Relaxed structures: amorphous Al78Zr12Si10 oxide

A learned potential made each cell by melting and quenching, and DFT then relaxed it at 0 K.

A cell of the glass, with its volume free (Al30O63Si4Zr5), relaxed in r2SCAN+rVV10:
102
Lattice="10.5134 0 0 0 10.5134 0 0 0 10.5134" pbc="T T T"
Al 9.917 4.141 0.034
O 1.85 0.918 0.147
O 9.617 0.985 0.125
O 7.237 1.44 0.233
O 10.305 5.802 0.526
Al 7.278 7.969 0.764
Al 6.009 0.08 0.899
O 9.129 8.112 0.944
O 3.901 0.618 1.19
O 3.178 3.17 1.283
O 5.852 3.619 1.297
O 4.261 6.274 1.367
O 0.596 9.87 1.423
Si 2.261 0.153 1.635
O 10.27 3.383 1.661
Al 4.574 2.277 1.918
Al 5.709 5.264 1.872
O 7.062 6.385 1.941
O 6.564 9.193 1.992
Zr 10.013 1.269 2.071
Al 0.303 6 2.158
O 5.947 1.239 2.37
O 1.844 5.28 2.379
Al 9.792 8.825 2.401
O 2.815 9.269 2.356
O 1.573 1.229 2.673
O 0.654 7.638 2.711
Zr 2.125 3.257 2.924
O 8.92 10.325 2.86
O 8.409 2.354 3.046
Al 3.378 5.907 3.003
O 9.456 5.445 3.182
O 4.937 5.121 3.44
Si 1.925 8.451 3.433
Al 9.452 3.703 3.463
Al 8.019 6.445 3.457
O 3.933 2.485 3.598
O 8.566 8.07 3.618
Al 7.276 9.343 3.645
Al 6.907 1.736 3.754
O 0.394 2.897 4.101
O 2.887 7.276 4.055
O 1.125 9.411 4.398
Al 4.579 3.75 4.637
O 2.877 4.66 4.561
O 6.898 0.245 4.712
O 6.333 3.17 4.695
O 7.215 5.839 4.905
O 6.163 8.42 4.999
O 8.949 3.706 5.301
Al 10.275 2.631 5.734
Al 7.361 4.232 5.687
Al 0.894 10.409 5.799
O 9.882 0.93 5.919
O 2.3 0.863 6.02
Al 6.243 6.938 5.976
Zr 2.74 6.094 6.05
Al 6.141 9.828 6.174
O 4.272 3.188 6.323
O 4.785 5.934 6.385
O 0.754 6.206 6.631
Al 3.65 1.586 6.757
O 0.006 9.234 6.817
O 5.252 0.769 6.903
O 2.519 8.006 6.925
O 0.715 3.334 6.992
O 7.575 9.531 7.175
Al 9.155 10.423 7.329
O 6.949 4.437 7.37
Al 0.78 7.806 7.403
O 7.143 6.934 7.472
O 5.242 8.722 7.604
O 2.685 4.98 7.785
Al 0.686 4.889 7.926
Zr 4.736 4.399 7.963
Al 3.6 8.527 8.242
O 0.428 0.909 8.308
O 7.908 1.189 8.353
Al 6.093 1.252 8.408
Al 1.3 2.382 8.428
O 3.08 2.023 8.46
Al 7.863 5.587 8.516
O 9.67 5.682 8.527
Al 6.848 8.374 8.557
O 5.72 2.881 9.001
O 2.718 9.835 9.002
O 9.252 9.755 9.026
O 0.529 7.909 9.16
O 0.689 3.718 9.416
O 3.351 7.246 9.421
O 5.271 5.413 9.646
O 5.169 0.417 9.673
O 7.905 7.064 9.691
Zr 0.643 9.995 9.706
Si 8.283 0.418 9.823
Al 3.445 0.772 9.795
O 8.175 4.168 10.01
Al 9.682 7.073 9.974
O 7.223 9.639 10.132
Si 4.554 6.737 10.306
O 5.694 7.874 10.306
Al 6.813 3.137 10.408

A cell of the glass, with its volume free (Al30O61Si4Zr4), relaxed in r2SCAN+rVV10:
99
Lattice="10.3963 0 0 0 10.3963 0 0 0 10.3963" pbc="T T T"
O 6.954 3.767 0.189
Al 7.526 7.541 0.201
O 3.741 7.837 0.179
O 7.693 1.034 0.337
O 3.633 1.447 0.279
O 1.26 5.727 0.346
Al 2.222 2.398 0.445
O 0.849 1.303 0.621
Si 5.855 4.83 0.633
Al 0.457 7.534 0.554
O 9.816 9.552 0.636
O 6.261 6.425 0.711
O 9.091 6.942 0.771
Al 6.134 0.096 0.899
O 1.814 9.164 0.984
O 7.143 8.951 1.209
Al 7.32 2.45 1.272
Si 0.69 10.299 1.354
Al 3.501 8.855 1.593
O 5.983 1.599 1.997
O 1.902 3.321 1.955
O 5.201 4.514 2.016
Al 1.348 5.044 2.015
O 4.835 9.901 2.021
O 0.711 6.987 2.344
O 8.487 2.863 2.441
Al 9.341 6.528 2.533
O 10.118 4.862 2.899
O 2.733 5.579 2.96
Al 7.386 8.895 2.955
O 0.559 10.335 3.016
O 7.799 5.499 3.092
O 2.903 0.826 3.224
Al 4.728 1.117 3.156
O 2.975 8.411 3.197
Si 8.724 4.104 3.359
Al 4.225 4.68 3.399
O 8.819 7.934 3.415
Al 2.428 2.526 3.455
O 4.101 2.941 3.739
Al 1.936 7.072 3.787
O 7.946 10.276 3.815
O 6.229 8.058 3.979
Al 2.128 9.787 4.025
Al 6.64 6.328 4.261
Zr 9.646 9.569 4.538
O 5.014 5.73 4.581
O 0.993 8.401 4.654
O 5.306 0.497 4.779
O 1.5 3.029 4.841
O 8.531 3.691 4.919
O 2.227 6.081 5.324
Al 5.604 9.153 5.336
O 3.981 8.454 5.57
O 2.186 0.294 5.725
O 7.586 6.084 5.682
O 9.856 0.945 5.81
Al 1.049 1.706 5.949
O 10.391 5.486 5.948
Al 7.729 2.615 6.102
O 6.009 3.023 6.263
Al 1.531 4.508 6.264
Zr 3.894 6.546 6.329
Al 8.799 5.054 6.435
Al 5.523 1.281 6.463
O 9.503 8.919 6.533
O 6.641 8.418 6.638
O 7.378 0.953 6.655
O 3.337 4.433 6.78
Al 3.139 9.571 6.801
O 2.049 8.171 7.141
O 4.995 10.061 7.087
Al 8.892 0.091 7.223
O 0.901 2.94 7.198
Zr 0.259 7.249 7.192
O 5.689 5.706 7.315
Al 7.111 6.842 7.29
O 8.558 3.526 7.374
O 8.762 6.373 7.806
Zr 4.829 3.926 7.867
O 4.565 1.907 7.964
O 1.342 5.513 8.021
Al 6.33 9.324 8.232
Al 9.909 2.839 8.301
O 3.937 7.253 8.28
O 9.651 1.118 8.551
O 8.057 9.647 8.65
O 2.906 9.969 8.578
O 6.536 7.631 9.04
Al 2.573 8.246 9.008
Al 4.096 0.715 9.205
O 0.821 7.849 9.253
Si 1.223 4.71 9.433
O 2.417 3.627 9.594
O 10.23 3.897 9.608
O 5.542 10.168 9.632
O 4.827 5.03 9.738
Al 4.948 6.865 9.682
Al 8.918 0.181 9.891

A cell of the glass, with its volume free (Al30O63Si4Zr5), relaxed in r2SCAN+rVV10:
102
Lattice="10.6058 0 0 0 10.6058 0 0 0 10.6058" pbc="T T T"
Al 5.678 1.435 0.195
Al 8.127 2.692 0.171
O 9.623 10.287 0.336
Al 6.274 7.313 0.645
O 7.763 8.374 0.552
Al 3.116 5.861 0.68
O 1.357 6.123 0.7
O 4.507 7.078 0.727
O 6.07 10.316 0.715
O 3.87 1.47 1.097
O 3.273 4.045 1.062
O 7.183 5.948 1.31
O 6.56 2.447 1.369
O 9.287 3.098 1.382
Al 8.75 7.13 1.401
Al 3.008 10.487 1.564
O 10.342 8.002 1.723
O 1.185 10.45 1.746
Al 9.902 9.755 2.053
Al 1.074 6.799 2.34
O 6.023 8.321 2.298
Si 6.553 9.864 2.269
O 8.141 10.115 2.408
O 2.816 6.609 2.525
Al 4.306 7.584 2.462
Al 10.308 3.568 2.637
O 3.63 9.215 2.685
O 1.07 2.426 2.848
Zr 3.192 2.981 2.871
O 0.161 5.302 2.956
Al 6.459 2.512 3.122
Al 7.041 5.72 3.102
O 8.527 6.763 3.173
O 5.728 0.217 3.298
O 5.263 6.246 3.32
O 2.996 0.875 3.353
O 7.457 4.043 3.419
Al 1.201 0.729 3.535
O 4.892 3.03 3.669
O 10.447 10.123 3.751
Al 4.184 10.282 4
Al 9.892 6.307 4.141
O 0.524 7.556 4.128
O 9.888 3.27 4.4
O 7.291 1.887 4.616
O 2.364 3.768 4.721
Al 8.206 3.37 4.867
Si 5.434 6.678 4.909
Si 0.431 9.022 4.869
O 6.92 6.041 5.014
O 5.249 8.287 5.017
O 1.931 9.503 5.134
O 1.216 1.245 5.343
Al 0.829 2.947 5.256
O 4.181 10.522 5.748
O 9.618 5.85 5.77
O 4.352 5.975 5.797
Al 3.132 4.816 5.909
O 9.998 9.095 6.105
Al 6.782 1.4 6.22
Al 2.459 0.131 6.389
O 7.697 3.986 6.418
Al 5.376 9.369 6.393
O 6.902 10.255 6.389
Al 7.942 5.853 6.503
O 1.792 5.602 6.699
O 0.277 3.487 6.87
O 5.423 2.087 6.979
O 7.491 7.459 6.993
Al 0.003 5.283 7.149
O 8.3 1.649 7.179
Zr 8.87 10.24 7.309
O 2.76 1.619 7.446
O 3.697 4.033 7.44
Si 4.124 2.472 7.8
O 2.475 9.582 7.788
O 5.147 8.693 8.045
Al 8.299 3.357 8.054
O 8.794 5.279 8.069
O 10.554 0.315 8.358
Al 2.353 5.093 8.396
Al 6.787 8.041 8.402
Zr 0.684 2.297 8.57
O 0.623 5.565 8.742
O 7.879 9.399 8.837
Zr 3.236 8.366 9.06
O 9.555 2.817 9.265
O 2.108 3.607 9.328
O 4.515 2.247 9.431
O 3.189 6.272 9.385
O 6.608 6.739 9.535
O 0.994 8.202 9.526
O 7.363 3.871 9.603
Al 7.937 5.541 9.696
O 7.417 1.21 10.019
Al 0.334 6.646 10.025
Zr 0.851 10.137 10.106
O 1.682 1.398 10.161
Al 3.034 2.602 10.478
O 9.312 6.272 10.545
Al 7.862 10.106 10.514
O 2.988 9.615 10.593

A cell of the glass, with its volume free (Al30O61Si4Zr4), relaxed in r2SCAN+rVV10:
99
Lattice="10.4006 0 0 0 10.4006 0 0 0 10.4006" pbc="T T T"
Si 4.79 7.262 0.001
O 9.35 9.385 0.075
O 8.313 7.004 0.286
O 3.357 1.576 0.369
Al 8.59 3.032 0.574
Al 6.096 4.193 0.591
O 3.575 6.532 0.83
O 2.51 9.172 0.78
O 0.831 0.622 0.926
Al 1.997 7.452 1.006
Si 9.727 0.071 1.146
O 5.612 8.212 1.062
O 8.636 1.246 1.179
O 4.395 3.814 1.224
O 6.919 2.81 1.411
O 10.007 3.813 1.437
Al 2.928 4.816 1.407
Al 7 6.823 1.406
O 1.434 5.778 1.773
O 6.45 5.28 2.079
O 5.417 0.57 2.209
Al 7.117 1.318 2.308
Al 1.512 9.702 2.288
O 2.336 3.502 2.507
Zr 3.879 2.04 2.556
Al 5.802 9.242 2.587
O 10 9.685 2.598
O 1.657 8.014 2.687
Al 0.635 3.644 2.901
O 7.066 7.652 3.006
O 7.485 9.948 3.026
O 2.351 0.557 3.105
Al 0.933 6.594 3.44
Al 8.688 8.56 3.37
O 9.606 7.081 3.499
Al 6.458 4.34 3.584
O 7.934 1.784 3.813
O 5.452 2.884 3.773
O 0.305 2.306 4.043
O 0.337 4.965 4
O 4.918 8.658 4.017
O 8.16 4.222 4.203
O 5.3 5.541 4.498
O 3.355 2.04 4.612
Al 9.083 5.712 4.582
Al 6.037 7.215 4.555
Al 1.701 1.262 4.667
Al 7.743 0.304 4.759
Al 9.083 2.653 4.828
O 1.671 6.942 5.061
O 6.083 0.493 5.242
O 7.611 6.549 5.241
O 8.578 9.042 5.245
Al 4.971 1.925 5.383
O 1.204 10.017 5.481
Al 4.909 9.533 5.708
O 9.1 0.959 5.799
Al 4.494 4.871 5.927
O 2.708 4.467 6.064
O 6.09 8.285 6.129
Al 1.754 8.362 6.135
O 9.878 5.833 6.192
Al 9.954 9.817 6.314
O 5.3 3.368 6.443
Al 1.272 5.773 6.388
Al 7.719 7.795 6.444
O 4.138 0.599 6.526
O 1.548 1.961 6.477
O 9.201 3.236 6.527
O 3.531 8.529 6.506
O 0.209 8.298 7.046
Si 2.04 3.391 7.129
O 4.674 6.077 7.152
Al 9.191 4.76 7.39
Al 2.763 0.973 7.477
O 2.176 6.807 7.56
Si 3.724 7.278 7.601
O 0.915 4.378 7.722
O 7.414 4.864 7.774
Zr 8.973 1.7 7.929
Al 6.299 3.491 7.95
O 9.347 10.122 7.987
O 7.104 1.947 8.108
O 7.937 7.542 8.142
O 3.05 2.664 8.203
O 2.023 0.009 8.64
O 9.539 5.756 8.835
O 4.214 7.896 9.035
Zr 9.711 8.097 9.033
Al 7.694 5.96 9.281
O 9.658 2.893 9.44
O 5.29 3.612 9.376
Al 3.682 3.089 9.896
O 5.942 6.147 10.117
O 0.835 7.079 10.111
O 2.309 4.27 10.182
Zr 0.395 4.947 10.219
Al 2.273 0.27 10.31
O 7.742 4.435 10.271

A cell of the glass, with its volume free (Al30O61Si3Zr5), relaxed in r2SCAN+rVV10:
99
Lattice="10.3964 0 0 0 10.3964 0 0 0 10.3964" pbc="T T T"
O 3.334 0.015 0.178
Si 2.644 1.504 0.212
O 2.95 7.997 0.21
O 8.905 4.188 0.37
Zr 2.375 5.997 0.47
Al 5.539 7.451 0.54
O 9.612 0.982 0.725
O 4.587 6.02 0.698
O 7.229 7.307 0.757
Al 6.49 9.969 0.978
O 5.663 1.089 1.246
O 5.755 3.502 1.493
O 0.594 6.079 1.549
Al 9.677 9.618 1.649
O 1.97 1.596 1.724
O 2.908 4.411 1.714
Al 9.79 4.784 1.746
O 5.274 8.797 1.826
Al 0.164 1.802 1.897
Al 4.629 4.763 1.907
Zr 3.029 9.234 1.92
O 1.042 9.268 2.123
O 7.857 9.97 2.114
O 0.355 3.446 2.345
Al 7.959 7.134 2.294
O 9.417 8.061 2.506
O 2.65 7.319 2.62
Al 5.602 2.155 2.685
Al 0.699 7.467 2.676
Al 2.306 3.186 2.903
O 8.583 5.539 2.889
O 9.894 0.803 3.203
O 3.98 2.326 3.367
O 4.743 5.326 3.538
O 6.744 7.398 3.534
O 3.985 10.008 3.648
Al 8.071 0.317 3.729
Al 5.477 8.799 3.753
O 6.8 1.682 3.94
O 2.096 4.475 4.183
O 1.7 1.993 4.277
O 0.792 6.797 4.286
Al 5.791 6.274 4.506
Al 3.284 1.052 4.573
Zr 2.88 6.382 4.561
Al 8.59 5.579 4.697
O 6.67 9.789 4.671
Al 0.422 0.723 4.844
O 4.653 7.61 4.84
O 9.539 4.214 5.113
O 9.157 10.243 5.17
O 8.991 7.136 5.498
O 1.958 10.316 5.508
Al 6.19 0.907 5.635
Zr 0.948 3.7 5.611
O 6.97 5.514 5.578
O 4.46 1.44 5.951
Al 0.344 7.087 6.003
O 10.357 1.909 6.083
O 3.632 5.319 6.11
O 2.08 7.594 6.152
Zr 8.423 8.938 6.54
O 7.254 1.854 6.773
O 0.691 5.461 6.799
Al 2.462 9.161 6.767
Al 8.982 1.837 7.085
O 6.491 9.939 7.166
Al 7.043 5.933 7.339
O 10.175 8.283 7.325
O 2.233 2.88 7.355
Al 4.045 2.387 7.506
O 4.051 9.03 7.519
Si 4.181 5.345 7.607
O 7.345 7.649 7.642
O 5.368 6.458 7.71
O 4.826 3.905 7.906
Al 5.68 8.384 7.853
O 8.983 0.295 7.968
Al 6.702 0.925 8.351
O 7.894 4.88 8.355
Al 1.329 5.623 8.38
O 9.572 2.894 8.453
O 1.859 9.366 8.458
O 5.042 1.415 8.676
Al 1.044 2.874 8.727
O 3.062 5.847 8.666
Al 0.447 8.457 8.975
Al 3.475 9.108 9.284
Si 8.344 3.722 9.358
O 0.855 6.869 9.44
O 7.155 2.567 9.495
O 1.4 1.467 9.603
O 1.226 4.359 9.589
O 5.262 8.575 9.598
Al 8.995 0.174 9.716
O 7.249 10.364 9.818
O 9.793 9.099 10.22
Al 5.466 2.394 10.338
O 3.698 2.659 10.334

A cell of the glass, with its volume free (Al30O63Si4Zr5), relaxed in r2SCAN+rVV10:
102
Lattice="10.4725 0 0 0 10.4725 0 0 0 10.4725" pbc="T T T"
Al 4.296 9.461 0.111
Al 8.535 6.657 0.246
O 6.827 3.231 0.527
Al 5.438 4.296 0.497
O 0.897 3.678 0.551
O 7.824 8.185 0.746
O 5.918 9.66 0.726
O 3.744 3.983 0.848
O 1.958 6.818 0.911
Al 2.166 4.978 0.981
O 0.32 9.164 1.078
O 9.032 2.139 1.153
O 8.487 5.494 1.537
O 3.33 9.551 1.575
Al 0.28 2.253 1.778
O 5.853 4.986 2.071
Al 2.695 7.927 2.104
O 4.278 7.181 2.172
Al 6.716 8.901 2.174
O 2.008 2.185 2.4
Zr 7.989 3.487 2.376
O 4.753 1.811 2.477
Al 3.46 3.141 2.464
Al 4.201 0.146 2.756
O 2.536 4.82 2.797
O 8.101 9.817 2.82
O 0.223 0.671 2.873
Si 5.367 6.3 2.936
O 6.734 7.253 2.995
Zr 10.041 9.178 2.956
O 9.974 3.327 3.071
Al 8.287 6.323 3.105
O 5.635 9.784 3.424
O 9.553 7.349 3.506
O 1.656 8.311 3.543
O 7.204 1.998 3.593
Al 1.68 1.111 3.767
O 7.918 4.868 3.972
O 3.121 0.258 4.126
Al 5.451 2.283 4.233
O 3.868 3.135 4.267
O 4.915 5.825 4.392
Zr 7.571 0.16 4.674
Al 10.436 3.368 4.739
Zr 3.177 4.934 4.776
O 3.877 8.357 4.842
O 9.46 9.8 4.995
Si 2.326 8.166 5.064
O 0.906 1.886 5.155
O 1.115 4.501 5.323
Al 4.967 9.608 5.292
O 5.554 0.888 5.426
O 6.188 3.361 5.494
Al 7.578 4.447 5.647
O 2.159 6.659 5.622
O 6.654 8.976 5.659
O 9.095 3.42 5.859
O 1.542 9.107 6.208
O 7.532 6.023 6.442
Al 10.217 9.247 6.473
O 7.77 1.054 6.761
Al 1.015 1.535 6.846
Al 7.249 7.75 6.767
Al 6.403 2.244 6.873
O 3.309 4.619 6.972
Zr 1.369 5.368 7.157
O 9 8.122 7.171
O 4.238 9.147 7.225
O 10.294 0.327 7.36
O 2.532 0.874 7.356
O 5.586 6.854 7.484
Al 9.216 3.545 7.647
O 7.364 3.822 7.626
O 0.676 2.995 7.807
O 9.877 5.144 7.793
O 0.861 7.156 7.902
O 5.155 2.308 8.018
Al 2.661 9.68 7.964
Al 6.633 5.433 8.11
Al 8.726 0.682 8.244
Al 9.516 6.783 8.288
Si 5.113 8.188 8.25
Al 3.749 1.551 8.493
O 6.635 8.795 8.495
Al 3.654 4.409 8.699
O 9.077 2.349 8.937
O 7.854 6.276 9.113
O 2.865 2.871 9.187
O 5.282 4.895 9.29
O 2.263 5.461 9.301
O 1.509 9.088 9.286
O 3.717 0.073 9.376
O 7.313 0.698 9.499
O 9.303 9.838 9.486
Al 1.139 2.692 9.57
O 4.222 8 9.581
Al 1.374 7.132 9.685
O 10.095 6.94 9.993
Al 7.373 9.47 10.019
Si 0.347 9.957 10.16
O 0.795 1.066 10.258
Al 7.932 2.121 10.267
